Relaxed structures: Fm-3m Xe(110) on P3221 SiO2(10-10)

4 cells of Xe(110) on 4 of SiO2(10-10), with [1-1-2] along [1-21-3]; the film is strained by +4.0% and −4.8% in the plane and +0.3% along its normal. The learned potential PET-MAD placed the film on the substrate, for up to three pairs of terminations. DFT then relaxed up to 6 Å on each side of the interface, with the rest of the substrate held and the rest of the film rigid, and the same atoms of each slab alone.

The interface (O120Si60Xe36), relaxed in r2SCAN+rVV10:
216
Lattice="4.874 5.3827 0 -9.748 10.7655 0 0 0 56" pbc="T T F"
O -0.401 4.505 7.159
O -5.275 9.888 7.159
O -0.401 9.888 7.159
O -5.275 15.271 7.159
Si -0.031 3.753 8.41
Si -4.905 9.136 8.41
Si -0.031 9.136 8.41
Si -4.905 14.519 8.41
O -0.739 2.419 8.952
O -5.613 7.802 8.952
O -0.739 7.802 8.952
O -5.613 13.184 8.952
O -3.799 4.196 9.506
O 1.075 4.196 9.506
O -8.673 9.578 9.506
O -3.799 9.578 9.506
O -2.746 6.56 10.096
O 2.128 6.56 10.096
O -7.62 11.943 10.096
O -2.746 11.943 10.096
Si -1.279 1.794 10.342
Si -6.153 7.177 10.342
Si -1.279 7.177 10.342
Si -6.153 12.559 10.342
Si -3.714 5.38 10.618
Si 1.16 5.38 10.618
Si -8.588 10.763 10.618
Si -3.714 10.763 10.618
O -0.319 0.599 10.848
O -5.193 5.982 10.848
O -0.319 5.982 10.848
O -5.193 11.364 10.848
O -1.312 2.972 11.444
O -6.186 8.355 11.444
O -1.312 8.355 11.444
O -6.186 13.738 11.444
O -3.178 4.76 12.001
O 1.696 4.76 12.001
O -8.052 10.143 12.001
O -3.178 10.143 12.001
Si -2.255 3.579 12.605
Si 2.619 3.579 12.605
Si -7.129 8.961 12.605
Si -2.255 8.961 12.605
O 1.676 2.396 13.169
O -3.198 7.778 13.169
O 1.676 7.778 13.169
O -3.198 13.161 13.169
O -1.33 4.193 13.77
O 3.544 4.193 13.77
O -6.204 9.575 13.77
O -1.33 9.575 13.77
O -0.345 1.19 14.338
O -5.219 6.573 14.338
O -0.345 6.573 14.338
O -5.219 11.956 14.338
Si 1.132 1.794 14.564
Si -3.742 7.177 14.564
Si 1.132 7.177 14.564
Si -3.742 12.56 14.564
Si -1.305 5.383 14.864
Si 3.569 5.383 14.864
Si -6.179 10.765 14.864
Si -1.305 10.765 14.864
O -2.782 5.987 15.09
O 2.092 5.987 15.09
O -7.656 11.37 15.09
O -2.782 11.37 15.09
O 1.107 2.984 15.658
O -3.767 8.367 15.658
O 1.107 8.367 15.658
O -3.767 13.75 15.658
O -0.762 4.779 16.256
O 4.112 4.779 16.256
O -5.636 10.161 16.256
O -0.762 10.161 16.256
Si 0.173 3.588 16.824
Si -4.701 8.971 16.824
Si 0.173 8.971 16.824
Si -4.701 14.354 16.824
O -0.762 2.398 17.392
O -5.636 7.781 17.392
O -0.762 7.781 17.392
O -5.636 13.164 17.392
O -3.767 4.193 17.991
O 1.107 4.193 17.991
O -8.641 9.575 17.991
O -3.767 9.575 17.991
O -2.782 6.573 18.559
O 2.092 6.573 18.559
O -7.656 11.956 18.559
O -2.782 11.956 18.559
Si -1.305 1.794 18.785
Si -6.179 7.177 18.785
Si -1.305 7.177 18.785
Si -6.179 12.56 18.785
Si -3.742 5.383 19.085
Si 1.132 5.383 19.085
Si -8.616 10.765 19.085
Si -3.742 10.765 19.085
O -0.345 0.604 19.311
O -5.219 5.987 19.311
O -0.345 5.987 19.311
O -5.219 11.37 19.311
O -1.33 2.984 19.879
O -6.204 8.367 19.879
O -1.33 8.367 19.879
O -6.204 13.75 19.879
O -3.199 4.779 20.477
O 1.675 4.779 20.477
O -8.073 10.161 20.477
O -3.199 10.161 20.477
Si -2.264 3.588 21.045
Si 2.61 3.588 21.045
Si -7.138 8.971 21.045
Si -2.264 8.971 21.045
O 1.675 2.398 21.613
O -3.199 7.781 21.613
O 1.675 7.781 21.613
O -3.199 13.164 21.613
O -1.33 4.193 22.211
O 3.544 4.193 22.211
O -6.204 9.575 22.211
O -1.33 9.575 22.211
O -0.345 1.19 22.78
O -5.219 6.573 22.78
O -0.345 6.573 22.78
O -5.219 11.956 22.78
Si 1.132 1.794 23.006
Si -3.742 7.177 23.006
Si 1.132 7.177 23.006
Si -3.742 12.56 23.006
Si -1.346 10.793 23.242
Si -1.297 5.35 23.332
Si -6.177 10.763 23.309
Si 3.596 5.343 23.362
O -2.826 11.333 23.488
O -7.642 11.379 23.533
O -2.778 5.992 23.558
O 2.121 6.023 23.577
O -3.705 8.39 24.019
O -3.733 13.756 24.036
O 1.103 3.005 24.143
O 1.141 8.483 24.082
O -0.826 10.252 24.632
O -0.85 4.649 24.712
O 4.093 4.606 24.726
O -5.61 10.099 24.699
Si -4.436 9.146 25.201
Si 0.341 9.345 25.217
Si -4.521 14.331 25.331
Si 0.239 3.63 25.404
O -8.206 9.811 25.981
O -3.243 9.797 25.997
O -0.373 8.197 26.064
O -0.308 2.36 26.208
O -4.997 7.848 26.169
O -4.996 13.067 26.212
O -3.912 5.095 26.29
O 0.949 4.706 26.462
Si -3.954 6.55 26.988
O -2.096 11.856 27.042
O -2.441 6.986 27.122
O 2.717 6.413 27.389
Si -1.137 7.894 27.434
Si -7.834 10.45 27.41
Si -2.861 10.473 27.411
O -6.707 11.573 27.391
Si 1.252 5.858 27.536
Si -6.137 7.723 27.573
Si -0.575 1.647 27.717
Si -5.286 12.348 27.737
O -9.259 11.11 27.86
O 0.021 6.836 28.048
O -6.896 9.053 27.98
O -1.783 9.318 28.034
O -4.259 10.962 28.023
O -4.847 6.947 28.305
O -0.578 2.639 28.89
O -5.204 13.375 28.876
Xe 1.7 4.467 29.739
Xe -2.385 12.325 30.899
Xe -7.727 11.207 30.993
Xe -0.838 8.142 31.305
Xe -1.564 2.251 32.322
Xe -5.702 14.165 33.029
Xe -3.59 5.857 33.334
Xe -4.593 9.908 33.323
Xe 0.478 5.014 34.847
Xe -8.411 11.616 35.358
Xe -2.331 12.856 35.391
Xe -1.141 8.786 35.528
Xe -3.563 6.21 37.553
Xe 2.529 7.555 37.553
Xe -4.782 10.247 37.553
Xe -6 14.284 37.553
Xe 0.092 4.864 39.724
Xe -1.126 8.901 39.724
Xe -8.438 11.592 39.724
Xe -2.345 12.938 39.724
Xe -3.563 6.21 41.895
Xe 2.529 7.555 41.895
Xe -4.782 10.247 41.895
Xe -6 14.284 41.895
Xe 0.063 4.903 44.107
Xe -1.156 8.94 44.107
Xe -8.467 11.631 44.107
Xe -2.374 12.977 44.107
Xe -3.587 6.236 46.305
Xe 2.506 7.582 46.305
Xe -4.805 10.273 46.305
Xe -6.024 14.31 46.305
Xe 0.108 4.848 48.564
Xe -1.11 8.885 48.564
Xe -8.421 11.576 48.564
Xe -2.329 12.922 48.564

The strained slab of Fm-3m Xe(110) alone (Xe36), relaxed in r2SCAN+rVV10:
36
Lattice="4.874 5.3827 0 -9.748 10.7655 0 0 0 30.72" pbc="T T F"
Xe 0.001 4.887 6.516
Xe -1.209 8.927 6.528
Xe -8.507 11.621 6.516
Xe -2.414 12.966 6.517
Xe -3.646 6.236 8.783
Xe 2.449 7.581 8.774
Xe -4.856 10.277 8.778
Xe -6.075 14.313 8.774
Xe 0.019 4.884 10.974
Xe -1.199 8.922 10.983
Xe -8.506 11.613 10.975
Xe -2.415 12.96 10.981
Xe -3.629 6.227 13.194
Xe 2.463 7.572 13.194
Xe -4.848 10.264 13.194
Xe -6.066 14.301 13.194
Xe 0.026 4.881 15.365
Xe -1.192 8.918 15.365
Xe -8.503 11.609 15.365
Xe -2.411 12.955 15.365
Xe -3.629 6.227 17.536
Xe 2.463 7.572 17.536
Xe -4.848 10.264 17.536
Xe -6.066 14.301 17.536
Xe -0.003 4.92 19.748
Xe -1.222 8.957 19.748
Xe -8.533 11.648 19.748
Xe -2.44 12.994 19.748
Xe -3.653 6.253 21.946
Xe 2.44 7.599 21.946
Xe -4.871 10.29 21.946
Xe -6.09 14.328 21.946
Xe 0.042 4.865 24.204
Xe -1.176 8.902 24.204
Xe -8.487 11.593 24.204
Xe -2.395 12.939 24.204

The interface (O120Si60Xe36), relaxed in r2SCAN+rVV10:
216
Lattice="4.874 5.3827 0 -9.748 10.7655 0 0 0 53.76" pbc="T T F"
O 0.984 3.945 6.92
O -3.89 9.328 6.92
O 0.984 9.328 6.92
O -3.89 14.711 6.92
O -2.121 6.143 7.158
O 2.752 6.143 7.158
O -6.995 11.526 7.158
O -2.121 11.526 7.158
Si -3.406 5.165 7.709
Si 1.468 5.165 7.709
Si -8.28 10.547 7.709
Si -3.406 10.547 7.709
Si -1.035 1.584 7.927
Si -5.909 6.967 7.927
Si -1.035 6.967 7.927
Si -5.909 12.349 7.927
O 0.406 1.032 8.016
O -4.468 6.415 8.016
O 0.406 6.415 8.016
O -4.468 11.797 8.016
O -1.316 2.802 8.871
O -6.19 8.185 8.871
O -1.316 8.185 8.871
O -6.19 13.567 8.871
O -2.904 4.863 9.274
O 1.97 4.863 9.274
O -7.778 10.246 9.274
O -2.904 10.246 9.274
Si -2.238 3.586 9.969
Si 2.636 3.586 9.969
Si -7.112 8.969 9.969
Si -2.238 8.969 9.969
O 1.626 2.47 10.544
O -3.248 7.852 10.544
O 1.626 7.852 10.544
O -3.248 13.235 10.544
O -1.302 4.16 11.155
O 3.572 4.16 11.155
O -6.176 9.543 11.155
O -1.302 9.543 11.155
O -0.342 1.18 11.678
O -5.216 6.563 11.678
O -0.342 6.563 11.678
O -5.216 11.946 11.678
Si 1.129 1.802 11.923
Si -3.745 7.185 11.923
Si 1.129 7.185 11.923
Si -3.745 12.568 11.923
Si -1.305 5.383 12.224
Si 3.569 5.383 12.224
Si -6.179 10.765 12.224
Si -1.305 10.765 12.224
O -2.782 5.987 12.45
O 2.092 5.987 12.45
O -7.656 11.37 12.45
O -2.782 11.37 12.45
O 1.107 2.984 13.018
O -3.767 8.367 13.018
O 1.107 8.367 13.018
O -3.767 13.75 13.018
O -0.762 4.779 13.616
O 4.112 4.779 13.616
O -5.636 10.161 13.616
O -0.762 10.161 13.616
Si 0.173 3.588 14.184
Si -4.701 8.971 14.184
Si 0.173 8.971 14.184
Si -4.701 14.354 14.184
O -0.762 2.398 14.753
O -5.636 7.781 14.753
O -0.762 7.781 14.753
O -5.636 13.164 14.753
O -3.767 4.193 15.351
O 1.107 4.193 15.351
O -8.641 9.575 15.351
O -3.767 9.575 15.351
O -2.782 6.573 15.919
O 2.092 6.573 15.919
O -7.656 11.956 15.919
O -2.782 11.956 15.919
Si -1.305 1.794 16.145
Si -6.179 7.177 16.145
Si -1.305 7.177 16.145
Si -6.179 12.56 16.145
Si -3.742 5.383 16.445
Si 1.132 5.383 16.445
Si -8.616 10.765 16.445
Si -3.742 10.765 16.445
O -0.345 0.604 16.671
O -5.219 5.987 16.671
O -0.345 5.987 16.671
O -5.219 11.37 16.671
O -1.33 2.984 17.239
O -6.204 8.367 17.239
O -1.33 8.367 17.239
O -6.204 13.75 17.239
O -3.199 4.779 17.837
O 1.675 4.779 17.837
O -8.073 10.161 17.837
O -3.199 10.161 17.837
Si -2.264 3.588 18.405
Si 2.61 3.588 18.405
Si -7.138 8.971 18.405
Si -2.264 8.971 18.405
O 1.675 2.398 18.974
O -3.199 7.781 18.974
O 1.675 7.781 18.974
O -3.199 13.164 18.974
O -1.33 4.193 19.572
O 3.544 4.193 19.572
O -6.204 9.575 19.572
O -1.33 9.575 19.572
O -0.345 1.19 20.14
O -5.219 6.573 20.14
O -0.345 6.573 20.14
O -5.219 11.956 20.14
Si 1.132 1.794 20.366
Si -3.742 7.177 20.366
Si 1.132 7.177 20.366
Si -3.742 12.56 20.366
Si -1.305 5.383 20.666
Si 3.569 5.383 20.666
Si -6.179 10.765 20.666
Si -1.305 10.765 20.666
O -2.782 5.987 20.892
O 2.092 5.987 20.892
O -7.656 11.37 20.892
O -2.782 11.37 20.892
O 1.107 2.984 21.46
O -3.767 8.367 21.46
O 1.107 8.367 21.46
O -3.767 13.75 21.46
O -0.758 4.788 22.058
O 4.108 4.773 22.056
O -5.638 10.152 22.058
O -0.753 10.175 22.06
Si 0.195 3.614 22.633
Si -4.674 8.991 22.636
Si 0.196 8.997 22.627
Si -4.708 14.346 22.631
O -0.73 7.814 23.22
O -5.634 13.137 23.179
O -0.74 2.464 23.271
O -5.568 7.808 23.281
O 1.17 4.263 23.745
O -3.733 4.233 23.775
O -3.701 9.627 23.752
O -3.793 14.937 23.812
O -2.774 6.631 24.349
O -7.624 11.884 24.323
O 2.091 6.666 24.44
O -2.72 11.978 24.409
Si -1.285 7.193 24.592
Si -6.167 12.524 24.574
Si -1.279 1.839 24.662
Si -6.118 7.191 24.663
Si -3.683 5.402 24.885
Si 1.169 5.419 24.88
Si -8.624 10.756 24.908
Si -3.692 10.78 24.883
O -0.353 0.599 25.099
O -0.349 5.963 25.08
O -5.169 11.369 25.106
O -5.166 5.98 25.172
O -1.31 8.354 25.72
O -6.263 13.729 25.659
O -1.281 2.994 25.783
O -6.187 8.365 25.784
O -3.059 4.822 26.248
O 1.702 4.756 26.248
O -8.098 10.086 26.276
O -3.15 10.118 26.255
Si 2.208 3.267 26.627
Si -1.728 4.113 26.844
Si -7.394 8.749 26.808
Si -2.107 9.096 26.904
O 1.372 2.125 27.181
O -3.165 13.129 27.748
O -0.907 4.657 27.99
O -1.924 8.83 28.377
Xe 1.333 7.619 28.486
Xe -5.72 10.449 28.633
Xe 3.723 4.171 28.801
Xe -4.694 6.439 28.975
Xe 0.657 1.743 30.852
Xe -1.067 5.576 31.294
Xe -3.199 13.6 31.352
Xe -2.263 9.592 31.564
Xe 2.862 4.36 33.305
Xe 1.455 8.289 33.46
Xe -5.832 11.035 33.5
Xe -4.621 6.926 33.567
Xe 0.271 1.606 35.666
Xe -0.947 5.643 35.666
Xe -2.166 9.68 35.666
Xe -3.384 13.717 35.666
Xe 2.708 4.298 37.838
Xe -4.603 6.989 37.838
Xe 1.49 8.335 37.838
Xe -5.821 11.026 37.838
Xe 0.271 1.606 40.009
Xe -0.947 5.643 40.009
Xe -2.166 9.68 40.009
Xe -3.384 13.717 40.009
Xe 2.679 4.336 42.221
Xe -4.632 7.028 42.221
Xe 1.46 8.373 42.221
Xe -5.851 11.065 42.221
Xe 0.248 1.633 44.418
Xe -0.971 5.67 44.418
Xe -2.189 9.707 44.418
Xe -3.408 13.744 44.418
Xe 2.724 4.282 46.677
Xe -4.587 6.973 46.677
Xe 1.506 8.319 46.677
Xe -5.805 11.01 46.677
